Relaxed surfaces of RbSc7Ta2O2B16 (P2/m)

Miller indices refer to the conventional cell with roughly a = 5.4 Å, b = 3.1 Å, c = 34.3 Å, beta = 93.0°. A slab's termination, or an adsorbate's site, needn't be the most stable one. Unless it was free, the lattice is the bulk crystal's, which may come from another functional.

A (11-4) slab (128 B, 16 O, 8 Rb, 56 Sc and 16 Ta atoms), relaxed in r2SCAN+rVV10 with the first 122 atoms held:
224
Lattice="6.2469 0 0 -1.5477 35.521 0 0 0 29.9395" pbc="T T F"
B 3.124 4.205 12.245
B 1.569 7.704 12.17
B 4.693 7.683 12.176
B 0.021 4.204 12.258
B 1.581 32.595 12.445
B 4.703 32.616 12.438
B 0.01 29.116 12.513
B 3.157 29.114 12.528
Ta 3.136 9.547 12.575
Sc 0.013 9.56 12.572
Ta 0.024 34.458 12.844
Sc 3.147 34.469 12.841
B 0.014 15.026 12.859
B 3.14 15.028 12.86
B 1.588 11.437 12.972
B 4.687 11.429 12.96
B 1.563 4.452 13.111
B 4.707 4.46 13.121
Sc 1.583 23.741 13.144
Sc 4.705 23.746 13.142
B 0.021 0.828 13.239
B 3.124 0.821 13.229
Sc 1.578 17.055 13.209
Sc 4.701 17.06 13.207
Rb 0.018 20.401 13.175
Rb 3.142 20.401 13.175
B 1.596 29.373 13.39
B 4.696 29.364 13.379
Ta 0.013 6.343 13.506
Sc 3.136 6.332 13.51
B 0.022 25.775 13.491
B 3.144 25.774 13.49
B 0.026 11.686 13.837
B 3.126 11.687 13.823
Sc 0.024 31.242 13.779
Ta 3.147 31.255 13.775
B 1.58 8.186 13.912
B 4.703 8.207 13.906
B 1.563 1.077 14.092
B 4.707 1.076 14.105
Sc 1.578 13.639 14.202
Sc 4.7 13.634 14.202
B 1.591 33.119 14.174
B 4.714 33.098 14.18
O 0.022 22.942 14.314
O 3.145 22.94 14.315
B 1.583 25.967 14.372
B 4.709 25.965 14.375
Sc 0.013 3.018 14.473
Sc 3.136 3.018 14.473
B 0.016 15.591 14.571
B 3.142 15.589 14.574
O 1.58 18.616 14.632
O 4.703 18.614 14.632
Sc 0.025 27.922 14.744
Sc 3.146 27.917 14.745
B 1.566 4.959 14.841
B 3.134 8.437 14.772
B 0.011 8.458 14.766
B 4.71 4.958 14.854
B 0.022 33.349 15.041
B 3.145 33.37 15.034
B 1.599 29.869 15.124
B 4.698 29.87 15.109
Ta 1.577 10.301 15.171
Sc 4.701 10.314 15.168
Ta -1.535 35.213 15.44
Sc 1.589 35.224 15.437
B 1.581 15.782 15.456
B 4.702 15.781 15.455
B 0.029 12.192 15.568
B 3.129 12.183 15.556
B 0.004 5.207 15.707
B 3.148 5.214 15.717
Sc 0.024 24.496 15.739
Sc 3.146 24.501 15.737
B 1.566 1.575 15.825
B 4.71 1.583 15.835
Sc 0.02 17.81 15.805
Sc 3.142 17.815 15.802
Rb 1.583 21.155 15.771
Rb 4.707 21.155 15.771
B 0.038 30.127 15.986
B 3.137 30.119 15.974
Sc 1.578 7.087 16.105
Ta 4.701 7.098 16.102
B 1.585 26.528 16.086
B 4.711 26.53 16.087
B 1.567 12.442 16.418
B 4.715 12.44 16.433
Ta 1.589 32.009 16.371
Sc 4.712 31.996 16.374
B 0.021 8.94 16.508
B 3.144 8.961 16.501
B 0.004 1.831 16.688
B 3.148 1.83 16.701
Sc 0.02 14.394 16.797
Sc 3.142 14.388 16.798
B 0.032 33.873 16.77
B 3.155 33.852 16.776
O 1.586 23.694 16.91
O 4.71 23.697 16.91
B 0.024 26.721 16.968
B 3.151 26.72 16.97
Sc 1.578 3.772 17.069
Sc 4.701 3.772 17.069
B 1.583 16.343 17.169
B 4.704 16.345 17.167
O 0.021 19.37 17.227
O 3.145 19.368 17.228
Sc 1.588 28.671 17.34
Sc 4.713 28.677 17.34
B 0.007 5.714 17.437
B 3.151 5.713 17.45
B 1.575 9.191 17.368
B 4.699 9.213 17.362
B 1.586 34.124 17.63
B 4.71 34.104 17.636
B 0.04 30.623 17.719
B 3.14 30.625 17.704
Ta 0.019 11.055 17.767
Sc 3.143 11.068 17.763
Sc 4.705 22.52 7.843
Sc 1.581 22.441 7.91
B 0.025 24.272 8.419
B 3.139 24.272 8.419
O -0.016 21.601 8.874
O 3.178 21.602 8.875
B 1.581 24.524 9.131
B 4.705 24.548 9.118
Sc 0.021 26.518 9.502
Sc 3.139 26.518 9.504
Rb 1.58 16.803 10.05
B 1.578 28.273 10.095
B 4.703 28.348 10.102
Rb 4.705 19.439 10.154
Sc 4.706 33.744 10.227
Sc 0.022 22.957 10.544
Sc 3.142 22.957 10.544
Ta 1.58 33.846 10.459
B 0.033 35.473 10.737
B 3.131 35.458 10.729
B 0.012 28.635 10.756
B 3.146 28.64 10.756
B 1.582 25.095 10.876
B 4.705 25.084 10.878
Sc 1.582 30.507 11.138
Ta 4.699 30.44 11.33
B 0.019 0.303 11.472
B 3.123 0.332 11.492
B 0.01 7.468 11.623
B 3.133 7.557 11.602
O 4.705 22.193 11.636
B 0.009 32.34 11.584
B 3.155 32.36 11.583
O 1.581 22.241 11.658
B 0.019 25.235 11.742
B 3.145 25.235 11.742
Sc 1.571 2.36 11.78
Sc 4.699 2.368 11.784
O 0.018 17.866 12.184
O 3.137 17.866 12.184
Sc 1.582 27.159 12.203
Sc 4.707 27.157 12.197
B 1.578 14.861 12.342
B 4.7 14.862 12.322
Ta 4.704 0.521 17.994
B 0.021 16.534 18.033
B 3.144 16.532 18.034
Sc 1.575 0.509 18.087
B 4.717 12.932 18.145
B 1.573 12.899 18.15
B 1.592 5.947 18.312
B 4.69 5.951 18.314
Sc 1.587 18.633 18.405
Sc 4.704 18.618 18.406
B 0.011 2.372 18.46
B 3.147 2.375 18.464
B 1.573 30.959 18.455
B 4.742 30.979 18.462
Ta 3.144 7.869 18.648
Sc 0.014 7.844 18.653
Rb 0.021 22.286 18.802
Ta 0.031 32.633 18.814
B 0.025 13.165 18.992
B 3.143 13.159 19.01
Rb 3.143 24.686 19.024
B 4.704 2.651 19.149
B 1.587 9.708 19.101
B 4.708 9.692 19.111
Sc 3.157 32.591 19.067
B 1.58 2.737 19.157
Sc 1.585 15.121 19.322
Sc 4.707 15.124 19.329
B 1.59 34.557 19.461
B 4.72 34.561 19.458
Sc 0.015 4.481 19.74
Sc 3.146 4.48 19.738
B 0.024 17.07 19.774
B 3.144 17.08 19.771
B 3.154 34.785 19.896
B 1.59 6.473 20.03
B 0.012 9.943 19.952
B 3.157 9.966 19.955
B 0.03 34.615 19.962
B 4.694 6.505 20.051
O 1.555 19.985 20.092
O 4.735 19.982 20.083
Ta 4.715 11.865 20.204
Sc 1.585 11.794 20.416
B 1.586 17.166 20.624
B 4.707 17.166 20.629
B 0.033 6.87 20.785
B 3.131 6.855 20.775
B 0.02 13.663 20.761
B 3.157 13.669 20.765
Sc 0.019 19.097 21.03
Sc 3.148 19.15 20.988
Ta 1.585 8.465 21.068
Sc 4.707 8.569 21.301
B 4.712 13.956 21.435
B 1.591 14.053 21.447
Sc 0.026 15.772 21.96
Sc 3.15 15.782 21.963
